Relaxed surfaces of MoSi2N4 (R3m)

Miller indices refer to the conventional cell with roughly a = 2.9 Å, c = 29.8 Å. A slab's termination, or an adsorbate's site, needn't be the most stable one. Unless it was free, the lattice is the bulk crystal's, which may come from another functional.

A (0001) slab (2 Mo, 8 N and 4 Si atoms), relaxed in r2SCAN+rVV10 with the first 6 atoms held:
14
Lattice="2.8909 0 0 -1.4455 2.5036 0 0 0 31.4563" pbc="T T F"
N 1.445 0.835 12.004
Si 1.445 0.835 13.737
N 0 0 14.233
N 0 1.669 17.224
Si 0 0 17.714
N 0 0 19.45
N 0 0 7.285
Si 1.445 0.835 7.781
N 1.445 0.835 9.516
Mo 0 1.669 10.76
Mo 1.445 0.835 20.693
N 0 0 21.937
Si 0 0 23.672
N 0 1.669 24.168

A (11-20) slab (8 Mo, 32 N and 16 Si atoms), relaxed in r2SCAN+rVV10:
56
Lattice="5.0072 0 0 1.6691 9.9336 0 0 0 24.6982" pbc="T T F"
N 4.794 1.269 7.114
N 1.46 8.642 7.119
N 1.642 3.488 7.314
N 3.345 6.449 7.314
Mo 5.032 9.92 7.332
Si 5.171 2.849 7.508
Si 1.853 7.059 7.505
Mo 2.505 9.93 8.628
N 2.476 1.233 8.716
Si 2.486 3.023 8.669
Si 4.172 6.911 8.677
N 4.15 8.698 8.728
N 4.163 3.466 8.764
N 5.847 6.466 8.768
N 5.008 1.231 10.136
N 1.671 8.704 10.139
Mo 3.322 0.002 10.165
Si 5.021 2.981 10.199
N 1.684 3.454 10.191
N 3.363 6.484 10.194
Si 1.693 6.951 10.201
Mo 0.83 0.002 11.607
N 2.504 1.233 11.626
Si 2.516 2.973 11.617
N 4.185 3.455 11.637
N 5.861 6.485 11.638
Si 4.193 6.964 11.619
N 4.175 8.706 11.627
Mo 3.333 0.002 13.091
N 5.008 1.233 13.072
Si 5.02 2.973 13.081
N 1.682 3.455 13.061
N 3.357 6.485 13.061
Si 1.689 6.964 13.08
N 1.671 8.706 13.072
Mo 0.818 0.002 14.533
Si 2.518 2.981 14.5
N 4.188 3.454 14.507
N 5.867 6.484 14.505
Si 4.197 6.951 14.498
N 2.504 1.231 14.562
N 4.175 8.704 14.559
N 1.66 3.466 15.934
N 3.344 6.466 15.93
N 4.98 1.233 15.982
Si 4.989 3.023 16.029
Si 1.668 6.911 16.021
N 1.646 8.698 15.97
Mo 5.009 9.93 16.07
Si 2.667 2.849 17.19
Si 4.356 7.059 17.193
N 4.146 3.488 17.384
N 5.848 6.449 17.384
Mo 2.529 9.92 17.366
N 2.291 1.269 17.584
N 3.964 8.642 17.579

A (0 1 -1 17) slab (8 Mo, 32 N and 16 Si atoms), relaxed in r2SCAN+rVV10 with the first 34 atoms held:
56
Lattice="2.8909 0 0 1.4455 17.3191 0 0 0 30.3957" pbc="T T F"
Si 1.445 9.231 11.598
N 2.891 8.266 11.675
Mo 1.445 13.674 12.124
Si 1.445 1.481 12.169
N 1.445 15.755 12.185
Si 2.891 7.18 13.034
N 1.445 10.226 13.019
N 2.891 1.081 13.054
N 1.445 6.215 13.111
Mo 2.891 11.623 13.56
N 2.891 13.704 13.621
Si 1.445 16.749 13.605
N 2.891 4.164 14.546
Si 1.445 5.129 14.47
N 2.891 8.175 14.455
N 2.891 16.35 14.49
Mo 1.445 9.572 14.995
Si 2.891 14.698 15.041
N 1.445 11.653 15.057
Si 2.891 3.078 15.906
N 1.445 6.125 15.891
N 1.445 14.299 15.926
N 1.445 2.113 15.982
Mo 2.891 7.522 16.431
N 2.891 9.602 16.493
Si 1.445 12.647 16.477
Si 1.445 1.028 17.342
N 2.891 4.074 17.327
N 2.891 0.062 17.418
N 2.891 12.248 17.362
Mo 1.445 5.471 17.867
N 1.445 7.551 17.929
Si 2.891 10.596 17.913
N 1.445 10.197 18.798
Si 2.891 15.416 7.173
N 1.445 14.4 7.372
N 2.891 16.424 8.642
Si 1.445 13.328 8.718
N 2.891 12.363 8.811
Mo 2.891 0.423 9.261
N 1.445 14.331 10.147
N 1.445 10.313 10.235
Si 2.891 11.28 10.166
N 1.445 0.539 10.713
Mo 2.891 15.72 10.676
N 2.891 12.279 11.584
N 1.445 2.102 18.722
N 2.891 5.477 19.342
Mo 2.891 3.326 19.392
Si 1.445 8.55 19.364
N 2.891 8.142 20.207
N 1.445 3.54 20.764
Si 2.891 6.491 20.809
N 1.445 6.135 21.636
Si 1.445 4.45 22.296
N 2.891 4.125 23.051

A (0 1 -1 11) slab (6 Mo, 24 N and 12 Si atoms), relaxed in r2SCAN+rVV10 with the first 21 atoms held:
42
Lattice="2.8909 0 0 1.4455 13.5258 0 0 0 28.7653" pbc="T T F"
N 2.891 7.574 11.995
N 1.445 4.048 12.145
N 2.891 10.344 12.282
Mo 2.891 5.528 12.376
Si 2.891 1.075 12.806
N 1.445 0.148 13.086
Si 2.891 8.847 13.171
N 1.445 5.875 13.833
N 2.891 2.349 13.984
N 1.445 8.645 14.12
Mo 1.445 3.829 14.215
Si 2.891 12.901 14.645
N 1.445 11.974 14.925
Si 1.445 7.148 15.01
N 2.891 4.176 15.672
N 1.445 0.65 15.822
N 2.891 6.946 15.959
Mo 2.891 2.13 16.054
Si 1.445 11.202 16.483
Si 2.891 5.449 16.848
N 2.891 10.275 16.763
Si 1.445 6.2 7.181
N 2.891 5.25 7.584
N 1.445 7.504 8.393
Mo 2.891 8.92 8.727
Si 2.891 4.483 9.128
N 1.445 3.558 9.419
N 1.445 9.36 10.113
N 2.891 5.77 10.307
Mo 1.445 7.245 10.532
Si 1.445 2.773 10.97
N 2.891 1.846 11.242
Si 1.445 10.655 11.322
N 1.445 2.447 17.492
N 1.445 12.544 17.604
N 1.445 5.226 17.76
Mo 1.445 0.357 18
Si 1.445 3.755 18.71
N 2.891 0.858 19.294
N 2.891 3.578 19.594
Si 2.891 2.076 20.597
N 1.445 1.914 21.402
